Relaxed surfaces of C9Ti18Ga6O6Cs (P-31m)

Miller indices refer to the conventional cell with roughly a = 5.3 Å, c = 23.1 Å. A slab's termination, or an adsorbate's site, needn't be the most stable one. Unless it was free, the lattice is the bulk crystal's, which may come from another functional.

A (0001) slab (18 C, 2 Cs, 12 Ga, 12 O and 36 Ti atoms), relaxed in r2SCAN:
80
Lattice="5.2644 0 0 0 9.1181 0 0 0 39.4426" pbc="T T F"
Cs 5.213 0 8.502
O 1.739 0 10.731
O 4.404 1.528 10.746
O 4.404 7.59 10.746
O 1.765 3.066 10.787
O 4.405 4.559 10.793
O 1.765 6.052 10.787
Ti 0.863 4.559 11.649
Ti 3.502 2.987 11.707
Ti 3.502 6.131 11.707
Ti 3.5 0 11.822
Ti 0.889 1.482 11.798
Ti 0.889 7.637 11.798
C 0.006 0 13.064
C 2.639 1.528 13.053
C 5.262 3.039 13.071
C 2.636 4.559 13.085
C 5.262 6.079 13.071
C 2.639 7.59 13.053
Ti 4.386 4.559 14.143
Ti 1.758 0 14.211
Ti 4.387 1.511 14.195
Ti 1.751 3.038 14.166
Ti 1.751 6.08 14.166
Ti 4.387 7.607 14.195
Ga 3.501 0 16.386
Ga 0.874 1.519 16.379
Ga 3.515 3.042 16.369
Ga 0.882 4.559 16.366
Ga 3.515 6.076 16.369
Ga 0.874 7.599 16.379
Ti 1.753 0 18.57
Ti 4.386 1.52 18.569
Ti 1.755 3.04 18.567
Ti 4.388 4.559 18.567
Ti 1.755 6.079 18.567
Ti 4.386 7.598 18.569
C 5.263 0 19.723
C 2.631 1.52 19.722
C 0.001 3.039 19.721
C 2.634 4.559 19.72
C 0.001 6.079 19.721
C 2.631 7.598 19.722
Ti 3.508 0 20.875
Ti 0.877 1.519 20.876
Ti 3.51 3.039 20.874
Ti 0.879 4.559 20.873
Ti 3.51 6.079 20.874
Ti 0.877 7.599 20.876
Ga 1.75 0 23.077
Ga 4.382 1.517 23.073
Ga 1.758 3.04 23.063
Ga 4.396 4.559 23.057
Ga 1.758 6.078 23.063
Ga 4.382 7.601 23.073
Ti 3.51 3.048 25.248
Ti 0.874 4.559 25.231
Ti 3.51 6.07 25.248
Ti 3.51 0 25.3
Ti 0.882 1.521 25.277
Ti 0.882 7.597 25.277
C 5.261 0 26.357
C 2.635 1.52 26.372
C 5.258 3.031 26.39
C 2.626 4.559 26.378
C 5.258 6.087 26.39
C 2.635 7.598 26.372
Ti 1.743 3.077 27.645
Ti 4.397 4.559 27.621
Ti 1.743 6.041 27.645
Ti 4.395 1.572 27.736
Ti 4.395 7.546 27.736
Ti 1.769 0 27.794
O 3.491 0 28.649
O 0.867 1.493 28.656
O 3.493 3.031 28.697
O 0.894 4.559 28.712
O 3.493 6.087 28.697
O 0.867 7.625 28.656
Cs 2.683 4.559 30.941

A (2-1-12) slab (36 C, 4 Cs, 24 Ga, 24 O and 72 Ti atoms), relaxed in r2SCAN:
160
Lattice="9.1181 0 0 0 23.6558 0 0 0 28.9889" pbc="T T F"
Ga 0 18.417 8.455
Ga 3.035 18.418 8.456
Ga 6.083 18.418 8.456
Ti 1.519 16.096 8.619
Ti 4.559 16.105 8.62
Ti 7.6 16.096 8.619
C 0 14.868 9.082
C 3.04 14.873 9.083
C 6.078 14.873 9.083
Ti 1.519 20.422 9.596
Ti 4.559 20.419 9.596
Ti 7.599 20.422 9.596
Ti 1.522 13.464 9.878
Ti 4.559 13.488 9.879
Ti 7.596 13.464 9.878
O 0 12.305 10.269
O 3.055 12.279 10.261
O 6.064 12.279 10.261
C 0 21.41 10.564
C 3.04 21.41 10.564
C 6.079 21.41 10.564
Cs 4.559 9.458 10.701
Ga 1.518 17.903 10.758
Ga 4.559 17.903 10.758
Ga 7.6 17.903 10.758
O 0 6.525 11.064
O 3.054 6.55 11.057
O 6.065 6.55 11.057
Ti 0 15.64 11.126
Ti 3.038 15.642 11.129
Ti 6.08 15.642 11.129
Ti 1.53 5.696 11.748
Ti 7.588 5.696 11.748
C 1.52 14.288 11.719
C 4.559 14.291 11.723
C 7.598 14.288 11.719
Ti 4.559 5.703 11.774
Ti 1.52 22.249 11.759
Ti 4.559 22.248 11.758
Ti 7.599 22.249 11.759
Ti 0 19.804 12.071
Ti 3.039 19.804 12.071
Ti 6.079 19.804 12.071
C 0 4.087 12.192
C 3.04 4.096 12.198
C 6.078 4.096 12.198
Ti 3.036 12.849 12.268
Ti 6.082 12.849 12.268
Ti 0 12.852 12.259
Ti 1.518 2.911 12.732
Ti 4.559 2.91 12.732
Ti 7.6 2.911 12.732
O 1.516 11.628 12.866
O 4.559 11.623 12.853
O 7.603 11.628 12.866
Cs 0 8.975 13.047
Ga 0 0.526 13.126
Ga 3.039 0.526 13.125
Ga 6.079 0.526 13.125
C 1.52 20.727 13.195
C 4.559 20.728 13.195
C 7.598 20.727 13.195
Ga 0 17.291 13.394
Ga 3.04 17.292 13.394
Ga 6.078 17.292 13.394
O 1.516 6.223 13.519
O 4.559 6.224 13.548
O 7.602 6.223 13.519
Ti 1.52 14.973 13.673
Ti 4.559 14.972 13.674
Ti 7.598 14.973 13.673
Ti 0 4.998 14.278
Ti 3.033 4.988 14.273
Ti 6.085 4.988 14.273
C 3.04 13.648 14.275
C 6.078 13.648 14.275
C 0 13.653 14.276
Ti 0 21.637 14.313
Ti 3.039 21.638 14.313
Ti 6.079 21.638 14.313
C 1.519 3.564 14.714
C 4.559 3.56 14.713
C 7.599 3.564 14.714
Ti 1.526 12.225 14.716
Ti 4.559 12.215 14.711
Ti 7.592 12.225 14.716
Ti 1.52 19.231 14.676
Ti 4.559 19.231 14.676
Ti 7.598 19.231 14.676
Ti 0 2.241 15.315
Ti 3.039 2.239 15.316
Ti 6.079 2.239 15.316
O 0 10.988 15.441
O 3.043 10.99 15.47
O 6.075 10.99 15.47
Ga 1.519 23.576 15.595
Ga 4.559 23.577 15.595
Ga 7.599 23.576 15.595
C 0 20.141 15.794
C 3.039 20.141 15.794
C 6.079 20.141 15.794
Cs 4.559 8.238 15.942
Ga 1.52 16.686 15.864
Ga 4.559 16.687 15.863
Ga 7.598 16.686 15.864
O 0 5.59 16.136
O 3.043 5.585 16.123
O 6.075 5.585 16.123
Ti 0 14.302 16.257
Ti 3.041 14.301 16.257
Ti 6.077 14.301 16.257
Ti 1.523 4.363 16.721
Ti 4.559 4.36 16.73
Ti 7.595 4.363 16.721
C 1.519 13.116 16.791
C 4.559 13.125 16.797
C 7.599 13.116 16.791
Ti 1.52 21.064 16.918
Ti 4.559 21.064 16.918
Ti 7.598 21.064 16.918
Ti 0 11.509 17.215
Ti 3.029 11.517 17.24
Ti 6.089 11.517 17.24
Ti 0 18.62 17.231
Ti 3.039 18.62 17.23
Ti 6.079 18.62 17.23
C 0 2.921 17.266
C 3.039 2.925 17.27
C 6.079 2.925 17.27
Ti 1.521 1.571 17.86
Ti 4.559 1.572 17.863
Ti 7.597 1.571 17.86
O 1.506 10.662 17.932
O 4.559 10.687 17.925
O 7.613 10.662 17.932
Ga 0 22.965 18.231
Ga 3.041 22.966 18.231
Ga 6.077 22.966 18.231
Cs 0 7.755 18.288
C 1.52 19.458 18.425
C 4.559 19.458 18.425
C 7.599 19.458 18.425
O 1.505 4.933 18.728
O 4.559 4.907 18.72
O 7.614 4.933 18.728
Ti 0 3.725 19.11
Ti 3.037 3.748 19.111
Ti 6.082 3.748 19.111
Ti 0 20.449 19.393
Ti 3.04 20.447 19.393
Ti 6.078 20.447 19.393
C 1.519 2.34 19.906
C 4.559 2.344 19.906
C 7.6 2.34 19.906
Ti 0 1.107 20.369
Ti 3.041 1.117 20.369
Ti 6.078 1.117 20.369
Ga 1.524 22.45 20.533
Ga 7.594 22.45 20.533
Ga 4.559 22.451 20.534

A (11-20) slab (36 C, 4 Cs, 24 Ga, 24 O and 72 Ti atoms), relaxed in r2SCAN:
160
Lattice="9.1181 0 0 0 23.0626 0 0 0 27.7966" pbc="T T F"
Ga 0 19.859 8.397
Ga 3.04 19.859 8.398
Ga 6.078 19.859 8.398
O 3.034 8.715 8.495
O 6.084 8.715 8.495
O 0 8.813 8.556
Ti 1.52 17.625 9.032
Ti 4.559 17.625 9.033
Ti 7.598 17.625 9.032
Ti 1.52 22.054 9.102
Ti 4.559 22.054 9.102
Ti 7.598 22.054 9.102
Ti 1.523 8.101 9.368
Ti 4.559 8.123 9.365
Ti 7.595 8.101 9.368
C 0 16.515 9.736
C 3.04 16.512 9.739
C 6.079 16.512 9.739
C 0 0.155 9.85
C 3.039 0.155 9.85
C 6.079 0.155 9.85
C 0 6.635 10.147
Cs 0 11.479 10.125
C 3.039 6.638 10.169
C 6.079 6.638 10.169
Ti 1.527 15.326 10.805
Ti 4.559 15.319 10.802
Ti 7.591 15.326 10.805
Ga 1.519 19.826 10.754
Ga 4.559 19.827 10.754
Ga 7.599 19.826 10.754
Ti 1.52 1.218 10.85
Ti 4.559 1.219 10.85
Ti 7.599 1.218 10.85
Ti 1.519 5.604 10.929
Ti 4.559 5.606 10.933
Ti 7.599 5.604 10.929
O 1.519 9.011 10.993
O 4.559 9.002 11.004
O 7.599 9.011 10.993
O 0 14.219 11.404
O 3.043 14.214 11.425
O 6.075 14.214 11.425
Ti 0 17.688 11.582
Ti 3.041 17.69 11.583
Ti 6.077 17.69 11.583
Ti 0 21.953 11.653
Ti 3.039 21.953 11.652
Ti 6.079 21.953 11.652
Ga 0 3.373 11.81
Ga 3.039 3.373 11.809
Ga 6.079 3.373 11.809
Ti 0 7.966 11.995
Ti 3.036 7.968 11.985
Ti 6.082 7.968 11.985
C 1.519 16.484 12.442
C 4.559 16.484 12.442
C 7.599 16.484 12.442
C 1.52 0.022 12.565
C 4.559 0.022 12.565
C 7.598 0.022 12.565
Cs 4.559 11.585 12.562
C 1.518 6.667 12.727
C 4.559 6.668 12.73
C 7.6 6.667 12.727
Ti 0 15.18 13.274
Ti 3.032 15.191 13.275
Ti 6.086 15.191 13.275
Ti 0 1.138 13.477
Ti 3.039 1.139 13.477
Ti 6.079 1.139 13.477
Ga 0 19.768 13.457
Ga 3.04 19.77 13.456
Ga 6.079 19.77 13.456
Ti 0 5.501 13.594
Ti 3.039 5.503 13.592
Ti 6.079 5.503 13.592
O 0 8.939 13.677
O 3.046 8.946 13.673
O 6.072 8.946 13.673
O 1.513 14.117 14.124
O 4.559 14.124 14.12
O 7.605 14.117 14.124
Ti 1.52 17.56 14.204
Ti 4.559 17.562 14.203
Ti 7.599 17.56 14.204
Ga 1.52 3.293 14.34
Ga 4.559 3.294 14.339
Ga 7.599 3.293 14.34
Ti 1.52 21.924 14.32
Ti 4.559 21.924 14.319
Ti 7.598 21.924 14.32
Ti 1.527 7.872 14.521
Ti 4.559 7.883 14.523
Ti 7.591 7.872 14.521
C 0 16.394 15.067
C 3.041 16.395 15.07
C 6.078 16.395 15.07
Cs 0 11.477 15.235
C 0 23.041 15.232
C 3.039 23.041 15.232
C 6.079 23.041 15.232
C 0 6.578 15.355
C 3.04 6.578 15.354
C 6.078 6.578 15.354
Ti 1.523 15.095 15.812
Ti 4.559 15.096 15.801
Ti 7.595 15.095 15.812
Ga 1.52 19.69 15.987
Ga 4.559 19.69 15.986
Ga 7.598 19.69 15.987
Ti 1.52 1.109 16.144
Ti 4.559 1.11 16.144
Ti 7.598 1.109 16.144
Ti 1.518 5.372 16.214
Ti 4.559 5.374 16.214
Ti 7.6 5.372 16.214
O 1.516 8.848 16.371
O 4.559 8.843 16.392
O 7.602 8.848 16.371
O 0 14.061 16.793
O 3.04 14.052 16.804
O 6.078 14.052 16.804
Ti 0 17.457 16.864
Ti 3.04 17.458 16.868
Ti 6.078 17.458 16.868
Ti 0 21.844 16.946
Ti 3.039 21.844 16.946
Ti 6.079 21.844 16.946
Ga 0 3.236 17.043
Ga 3.04 3.237 17.042
Ga 6.078 3.237 17.042
Ti 0 7.744 16.995
Ti 3.032 7.736 16.992
Ti 6.086 7.736 16.992
C 1.52 16.425 17.627
C 4.559 16.427 17.65
C 7.598 16.425 17.627
Cs 4.559 11.584 17.671
C 1.52 22.907 17.947
C 4.559 22.908 17.947
C 7.598 22.907 17.947
C 4.559 6.547 18.061
C 1.519 6.55 18.057
C 7.599 6.55 18.057
Ti 0 14.939 18.432
Ti 3.036 14.961 18.429
Ti 6.082 14.961 18.429
Ti 0 1.008 18.695
Ti 3.039 1.009 18.695
Ti 6.079 1.009 18.695
Ti 0 5.437 18.764
Ti 3.039 5.437 18.765
Ti 6.079 5.437 18.765
O 4.559 14.25 19.241
O 1.525 14.348 19.302
O 7.593 14.348 19.302
Ga 1.519 3.204 19.399
Ga 4.559 3.204 19.399
Ga 7.599 3.204 19.399

A (2-1-11) slab (36 C, 4 Cs, 24 Ga, 24 O and 72 Ti atoms), relaxed in r2SCAN with the first 67 atoms held:
160
Lattice="9.1181 0 0 4.5591 23.2124 0 0 0 28.4712" pbc="T T F"
O 3.048 7.902 12.195
O 6.07 7.902 12.195
O 9.118 7.9 12.21
C 4.559 15.416 12.174
C 7.598 15.404 12.173
C 10.638 15.404 12.173
Ga 1.52 2.229 12.436
Ga 4.559 2.229 12.435
Ga 7.599 2.229 12.436
Ti 3.031 14.003 12.901
Ti 6.087 14.003 12.901
Ti 9.118 14.005 12.887
C 4.559 22.018 12.928
C 7.598 22.018 12.928
C 10.638 22.018 12.928
Ti 1.528 6.822 12.955
Ti 4.559 6.82 12.97
Ti 7.59 6.822 12.955
Ga 6.079 18.596 13.42
Ga 9.118 18.596 13.421
Ga 12.158 18.596 13.42
O 4.559 12.925 13.646
C 3.039 5.421 13.683
C 6.079 5.421 13.683
C 9.118 5.408 13.682
O 7.607 12.923 13.661
O 10.629 12.923 13.661
Ti 6.079 23.065 13.931
Ti 9.118 23.065 13.93
Ti 12.157 23.065 13.931
Ti 4.559 16.322 14.044
Ti 7.599 16.322 14.044
Ti 10.638 16.322 14.044
Cs 9.118 10.263 14.236
Ti 1.519 4.204 14.427
Ti 4.559 4.204 14.427
Ti 7.599 4.204 14.427
Ti 4.559 20.673 14.541
Ti 7.598 20.673 14.541
Ti 10.638 20.673 14.541
O 1.511 7.603 14.81
O 4.559 7.602 14.825
O 7.607 7.603 14.81
C 3.039 15.105 14.788
C 6.079 15.105 14.788
C 9.118 15.118 14.79
Ga 3.04 1.93 15.051
Ga 6.079 1.93 15.051
Ga 9.118 1.93 15.051
Ti 4.559 13.706 15.502
Ti 7.59 13.704 15.516
Ti 10.646 13.704 15.516
C 6.079 21.72 15.543
C 9.118 21.72 15.543
C 12.158 21.72 15.543
Ti 3.031 6.523 15.57
Ti 6.087 6.523 15.57
Ti 9.118 6.521 15.585
Ga 4.559 18.297 16.036
Ga 7.599 18.297 16.036
Ga 10.638 18.297 16.036
C 1.52 5.122 16.298
C 4.559 5.11 16.297
C 7.598 5.122 16.298
O 3.048 12.624 16.277
O 6.07 12.624 16.277
O 9.118 12.626 16.261
Ga 6.08 19.15 8.481
Ga 9.118 19.149 8.481
Ga 12.156 19.15 8.481
Ti 4.559 16.867 8.9
Ti 7.599 16.862 8.898
Ti 10.638 16.862 8.898
Cs 9.118 10.583 9.42
Ti 4.559 21.278 9.386
Ti 7.598 21.279 9.386
Ti 10.638 21.279 9.386
C 6.078 15.672 9.486
C 9.118 15.671 9.48
C 12.158 15.672 9.486
O 4.559 7.993 9.706
O 7.618 7.98 9.681
O 10.618 7.98 9.681
C 6.079 22.382 10.225
C 9.118 22.382 10.224
C 12.158 22.382 10.225
Ti 4.559 14.407 10.439
Ti 7.59 14.404 10.44
Ti 10.646 14.404 10.44
Ti 3.036 7.2 10.451
Ti 6.082 7.2 10.451
Ti 9.118 7.154 10.474
Ga 4.559 18.908 10.828
Ga 7.6 18.907 10.828
Ga 10.636 18.907 10.828
O 9.118 13.219 10.948
O 3.045 13.223 10.973
O 6.073 13.223 10.973
C 1.518 5.671 11.095
C 4.559 5.675 11.085
C 7.6 5.671 11.095
Ti 3.039 0.144 11.314
Ti 6.079 0.144 11.314
Ti 9.118 0.144 11.314
Ti 6.079 16.682 11.423
Ti 9.118 16.677 11.419
Ti 12.157 16.682 11.423
Ti 3.043 4.545 11.783
Ti 6.075 4.545 11.783
Ti 9.118 4.534 11.792
Cs 4.559 10.613 11.769
Ti 6.079 20.971 11.908
Ti 9.118 20.972 11.908
Ti 12.157 20.971 11.908
Ti 4.559 22.766 16.565
Ti 7.598 22.767 16.565
Ti 10.638 22.767 16.565
Ti 6.078 15.982 16.686
Ti 9.118 15.98 16.685
Ti 12.158 15.982 16.686
Ti 3.036 3.842 17.048
Ti 6.082 3.842 17.048
Cs 4.559 9.899 16.995
Ti 9.118 3.845 17.051
Ti 6.079 20.381 17.157
Ti 9.118 20.382 17.158
Ti 12.157 20.381 17.157
C 4.559 14.865 17.376
C 7.598 14.863 17.355
C 10.638 14.863 17.355
O 3.055 7.274 17.497
O 6.063 7.274 17.497
O 9.118 7.252 17.487
Ga 1.516 1.618 17.645
Ga 4.559 1.618 17.645
Ga 7.602 1.618 17.645
Ti 1.522 6.143 18.031
Ti 4.559 6.109 18.034
Ti 7.596 6.143 18.031
Ti 3.04 13.338 18.027
Ti 6.078 13.338 18.027
Ti 9.118 13.314 18.026
C 4.559 21.353 18.247
C 7.599 21.355 18.247
C 10.638 21.355 18.247
O 4.559 12.557 18.767
O 7.594 12.642 18.827
O 10.643 12.642 18.827
C 3.041 4.836 18.982
C 6.077 4.836 18.982
C 9.118 4.845 18.983
Ti 6.078 22.455 19.087
Ti 9.118 22.458 19.087
Ti 12.158 22.455 19.087
Ti 1.518 3.668 19.578
Ti 4.559 3.653 19.578
Ti 7.6 3.668 19.578
Ga 3.033 1.371 19.988
Ga 6.085 1.371 19.988
Ga 9.118 1.372 19.989

A (2-1-13) slab (45 C, 5 Cs, 30 Ga, 30 O and 90 Ti atoms), relaxed in r2SCAN with the first 107 atoms held:
200
Lattice="9.1181 0 0 4.5591 24.3771 0 0 0 31.8284" pbc="T T F"
Ti 3.031 3.56 12.68
Ti 6.087 3.56 12.68
Ti 9.118 3.555 12.694
C 1.52 2.036 13.09
C 4.559 2.023 13.086
C 7.598 2.036 13.09
Ga 3.04 15.813 13.171
Ga 6.079 15.813 13.171
Ga 9.118 15.813 13.171
Ti 4.559 13.458 13.291
Ti 7.599 13.458 13.292
Ti 10.638 13.458 13.292
C 4.559 19.261 13.424
C 7.598 19.261 13.424
C 10.638 19.261 13.424
Ti 3.04 0.688 13.556
Ti 6.079 0.688 13.556
Ti 9.118 0.687 13.556
Ga 6.079 22.71 13.677
Ga 9.118 22.71 13.677
Ga 12.158 22.71 13.677
C 3.039 12.11 13.758
C 6.079 12.11 13.758
C 9.118 12.122 13.762
Ti 4.559 10.59 14.154
Ti 7.59 10.585 14.168
Ti 10.646 10.585 14.168
Ti 6.079 20.069 14.628
Ti 9.118 20.069 14.628
Ti 12.157 20.069 14.628
O 3.048 3.925 14.659
O 6.07 3.925 14.659
O 9.118 3.92 14.674
Cs 4.559 6.646 14.669
O 3.048 9.367 14.679
O 6.07 9.367 14.679
O 9.118 9.372 14.664
Ti 4.559 17.601 14.71
Ti 7.598 17.601 14.71
Ti 10.638 17.601 14.71
Ti 1.528 2.707 15.17
Ti 4.559 2.702 15.184
Ti 7.59 2.707 15.17
C 3.039 1.183 15.581
C 6.079 1.183 15.581
C 9.118 1.171 15.577
Ga 4.559 14.96 15.661
Ga 7.599 14.96 15.661
Ga 10.638 14.96 15.661
Ti 3.04 12.605 15.782
Ti 6.079 12.605 15.782
Ti 9.118 12.605 15.782
C 6.079 18.408 15.914
C 9.118 18.408 15.914
C 12.158 18.408 15.914
Ti 6.079 24.212 16.046
Ti 9.118 24.212 16.047
Ti 12.158 24.212 16.046
C 7.598 11.257 16.248
C 10.638 11.257 16.248
Ga 4.559 21.857 16.167
Ga 7.599 21.857 16.168
Ga 10.638 21.857 16.168
C 4.559 11.269 16.252
Ti 9.118 9.738 16.644
Ti 3.031 9.733 16.658
Ti 6.087 9.733 16.658
O 1.511 3.073 17.15
O 7.607 3.073 17.15
Ti 4.559 19.216 17.118
Ti 7.598 19.216 17.118
Ti 10.638 19.216 17.118
O 4.559 3.068 17.164
Cs 9.118 5.794 17.159
O 4.559 8.52 17.154
O 7.607 8.515 17.169
O 10.629 8.515 17.169
Ti 6.079 16.748 17.201
Ti 9.118 16.748 17.201
Ti 12.157 16.748 17.201
Ti 9.118 1.85 17.674
Ti 3.031 1.855 17.66
Ti 6.087 1.855 17.66
C 1.52 0.33 18.071
C 4.559 0.318 18.067
C 7.598 0.33 18.071
Ga 3.04 14.107 18.151
Ga 6.079 14.107 18.151
Ga 9.118 14.107 18.151
Ti 4.559 11.752 18.272
Ti 7.599 11.752 18.272
Ti 10.638 11.752 18.272
C 4.559 17.556 18.404
C 7.598 17.556 18.404
C 10.638 17.556 18.404
Ti 4.559 23.359 18.537
Ti 7.599 23.359 18.537
Ti 10.638 23.359 18.537
C 3.039 10.404 18.738
C 6.079 10.404 18.738
C 9.118 10.416 18.742
Ga 6.079 21.004 18.658
Ga 9.118 21.004 18.658
Ga 12.158 21.004 18.658
Ti 4.559 8.885 19.135
Ti 7.59 8.88 19.149
Ti 10.646 8.88 19.149
Ti 4.559 15.068 8.386
Ti 7.598 15.07 8.388
Ti 10.638 15.07 8.388
Ga 6.077 17.406 8.476
Ga 9.118 17.403 8.484
Ga 12.159 17.406 8.476
C 3.039 13.809 8.723
C 6.079 13.809 8.723
C 9.118 13.806 8.72
Ti 4.559 12.302 9.38
Ti 7.6 12.309 9.38
Ti 10.636 12.309 9.38
O 3.037 11.141 9.651
O 6.082 11.141 9.651
O 9.118 11.135 9.66
Ti 4.559 19.288 9.815
Ti 7.598 19.288 9.815
Ti 10.638 19.288 9.815
Ga 4.559 16.655 10.729
Ga 7.594 16.656 10.731
Ga 10.642 16.656 10.731
Ti 3.041 14.355 10.81
Ti 6.077 14.355 10.81
Ti 9.118 14.364 10.809
C 6.079 20.196 10.864
C 9.118 20.196 10.863
C 12.158 20.196 10.864
C 4.559 12.949 11.288
C 7.596 12.956 11.288
C 10.64 12.956 11.288
Ti 3.04 11.424 11.725
Ti 6.078 11.424 11.725
Ti 9.118 11.46 11.729
Cs 9.118 7.528 11.911
O 1.508 4.473 12.06
O 4.559 4.478 12.109
O 7.61 4.473 12.06
Ti 4.559 20.915 12.136
Ti 7.599 20.916 12.136
Ti 10.638 20.916 12.136
O 4.559 10.224 12.211
O 7.614 10.203 12.202
O 10.622 10.203 12.202
Ti 6.079 18.46 12.2
Ti 9.118 18.459 12.2
Ti 12.158 18.46 12.2
Cs 4.559 4.964 19.504
O 3.048 2.264 19.622
O 6.07 2.264 19.622
O 9.118 2.256 19.637
Ti 6.079 18.359 19.627
Ti 9.118 18.358 19.626
Ti 12.157 18.359 19.627
O 9.118 7.943 19.74
Ti 4.559 15.905 19.696
Ti 7.598 15.904 19.695
Ti 10.638 15.904 19.695
O 3.048 7.95 19.769
O 6.07 7.95 19.769
Ti 1.53 0.978 20.095
Ti 4.559 0.997 20.109
Ti 7.588 0.978 20.095
C 4.559 23.867 20.534
C 7.599 23.877 20.54
C 10.637 23.877 20.54
C 6.078 16.628 20.968
C 9.118 16.625 20.967
C 12.158 16.628 20.968
Ti 6.081 22.465 21.017
Ti 9.118 22.472 21.02
Ti 12.155 22.465 21.017
Ga 4.559 20.167 21.092
Ga 7.603 20.169 21.092
Ga 10.633 20.169 21.092
Cs 9.118 3.952 21.921
Ti 4.559 17.541 22.014
Ti 7.599 17.537 22.013
Ti 10.637 17.537 22.013
O 4.559 1.337 22.171
O 1.499 1.367 22.181
O 7.619 1.367 22.181
Ti 3.037 0.145 22.446
Ti 6.081 0.145 22.446
Ti 9.118 0.107 22.443
C 6.077 23.038 23.11
C 9.118 23.045 23.112
C 12.16 23.038 23.11
Ga 6.086 19.43 23.342
Ga 9.118 19.43 23.345
Ga 12.15 19.43 23.342
Ti 4.559 21.749 23.43
Ti 7.6 21.766 23.432
Ti 10.636 21.766 23.432

A (11-21) slab (36 C, 4 Cs, 24 Ga, 24 O and 72 Ti atoms), relaxed in r2SCAN with the first 73 atoms held:
160
Lattice="9.1181 0 0 -4.5591 23.2124 0 0 0 29.7536" pbc="T T F"
Ti 0 15.395 12.719
Ti 3.031 15.397 12.734
Ti 6.087 15.397 12.734
C 1.52 6.913 12.814
C 4.559 6.901 12.816
C 7.598 6.913 12.814
Ti -1.52 22.265 12.828
Ti 1.52 22.265 12.828
Ti 4.559 22.265 12.828
Ti -1.519 17.914 13.325
Ti 1.519 17.914 13.325
Ti 4.559 17.914 13.325
O 0 9.295 13.436
O 3.048 9.293 13.42
O 6.07 9.293 13.42
C 1.52 0.298 13.569
C 4.559 0.298 13.569
C 7.598 0.298 13.569
O -1.511 14.516 13.718
O 1.511 14.516 13.718
O 4.559 14.514 13.702
Ti 0 5.896 13.814
Ti 3.04 5.896 13.813
Ti 6.079 5.896 13.813
Ti 0 1.544 14.31
Ti 3.039 1.544 14.31
Ti 6.079 1.544 14.31
C -3.039 16.896 14.324
C 0 16.909 14.323
C 3.039 16.896 14.324
Ti -1.528 8.412 14.404
Ti 1.528 8.412 14.404
Ti 4.559 8.414 14.419
Ga -1.52 20.287 14.82
Ga 1.52 20.287 14.82
Ga 4.559 20.287 14.82
Ga 1.52 3.821 14.933
Ga 4.559 3.821 14.933
Ga 7.599 3.821 14.933
Cs 0 12.054 14.877
Ti -1.528 15.695 15.349
Ti 1.528 15.695 15.349
Ti 4.559 15.694 15.335
C 0 7.199 15.431
C 3.039 7.212 15.429
C 6.079 7.212 15.429
Ti -3.039 22.563 15.443
Ti 0 22.563 15.444
Ti 3.039 22.563 15.443
Ti -3.04 18.212 15.94
Ti 0 18.212 15.94
Ti 3.04 18.212 15.94
O -1.511 9.592 16.036
O 1.511 9.592 16.036
O 4.559 9.594 16.051
C 0 0.597 16.184
C 3.039 0.597 16.184
C 6.079 0.597 16.184
O 0 14.813 16.318
O 3.048 14.814 16.333
O 6.07 14.814 16.333
Ti 1.519 6.194 16.429
Ti 4.559 6.194 16.429
Ti 7.599 6.194 16.429
Ti 1.52 1.843 16.925
Ti 4.559 1.843 16.925
Ti 7.598 1.843 16.925
C -1.52 17.194 16.939
C 1.52 17.194 16.939
C 4.559 17.207 16.938
Ti 0 8.713 17.034
Ti 3.031 8.711 17.02
Ti 6.087 8.711 17.02
O 0 8.424 8.35
O 3.034 8.368 8.328
O 6.085 8.368 8.328
Cs 0 11.15 9.184
Ti -1.53 7.842 9.277
Ti 1.53 7.842 9.277
Ti 4.559 7.907 9.28
Ga -1.521 19.68 9.916
Ga 1.521 19.68 9.916
Ga 4.559 19.68 9.918
C 0 6.511 10.257
C 3.039 6.533 10.273
C 6.08 6.533 10.273
Ti -3.039 21.968 10.303
Ti 0 21.966 10.305
Ti 3.039 21.968 10.303
O -1.509 8.995 10.735
O 1.509 8.995 10.735
O 4.559 9.008 10.782
Ti -3.04 17.544 10.809
Ti 3.04 17.544 10.809
Ti 0 17.553 10.812
C 0 0.026 10.862
C 3.039 0.025 10.863
C 6.079 0.025 10.863
Ti 1.518 5.598 11.173
Ti 4.559 5.602 11.167
Ti 7.6 5.598 11.173
C -1.519 16.433 11.589
C 1.519 16.433 11.589
C 4.559 16.439 11.592
Ti 1.52 1.231 11.693
Ti 4.559 1.231 11.692
Ti 7.598 1.231 11.693
Ti 0 8.086 11.885
Ti 3.035 8.067 11.869
Ti 6.083 8.067 11.869
Ga 3.04 3.517 12.347
Ga 6.078 3.517 12.347
Ga -3.04 19.98 12.252
Ga 0 19.981 12.252
Ga 3.04 19.98 12.252
Ga 0 3.517 12.351
Cs 4.559 11.611 12.535
Ga -3.037 20.587 17.403
Ga 0 20.586 17.405
Ga 3.037 20.587 17.403
Ga 0 4.127 17.501
Ga 3.04 4.128 17.5
Ga 6.078 4.128 17.5
Cs 4.559 12.525 17.585
Ti -3.029 16.032 17.892
Ti 0 15.987 17.889
Ti 3.029 16.032 17.892
Ti -1.52 22.876 18.061
Ti 1.52 22.876 18.061
Ti 4.559 22.876 18.061
C 1.518 7.658 18.154
C 4.559 7.661 18.157
C 7.6 7.658 18.154
Ti -1.515 18.493 18.593
Ti 1.515 18.493 18.593
Ti 4.559 18.497 18.593
C 1.52 0.868 18.891
C 4.559 0.868 18.892
C 7.599 0.868 18.891
Ti 0 6.557 18.95
Ti 3.04 6.565 18.95
Ti 6.078 6.565 18.95
O -1.526 15.136 18.974
O 1.526 15.136 18.974
O 4.559 15.117 18.969
Ti 0 2.137 19.452
Ti 3.039 2.136 19.452
Ti 6.079 2.136 19.452
C -3.039 17.571 19.474
C 0 17.566 19.48
C 3.039 17.571 19.474
Ga 1.522 4.421 19.831
Ga 4.559 4.422 19.828
Ga 7.596 4.421 19.831
Ti -1.518 16.202 20.493
Ti 1.518 16.202 20.493
Ti 4.559 16.205 20.492
O -3.044 15.76 21.434
O 0 15.752 21.434
O 3.044 15.76 21.434
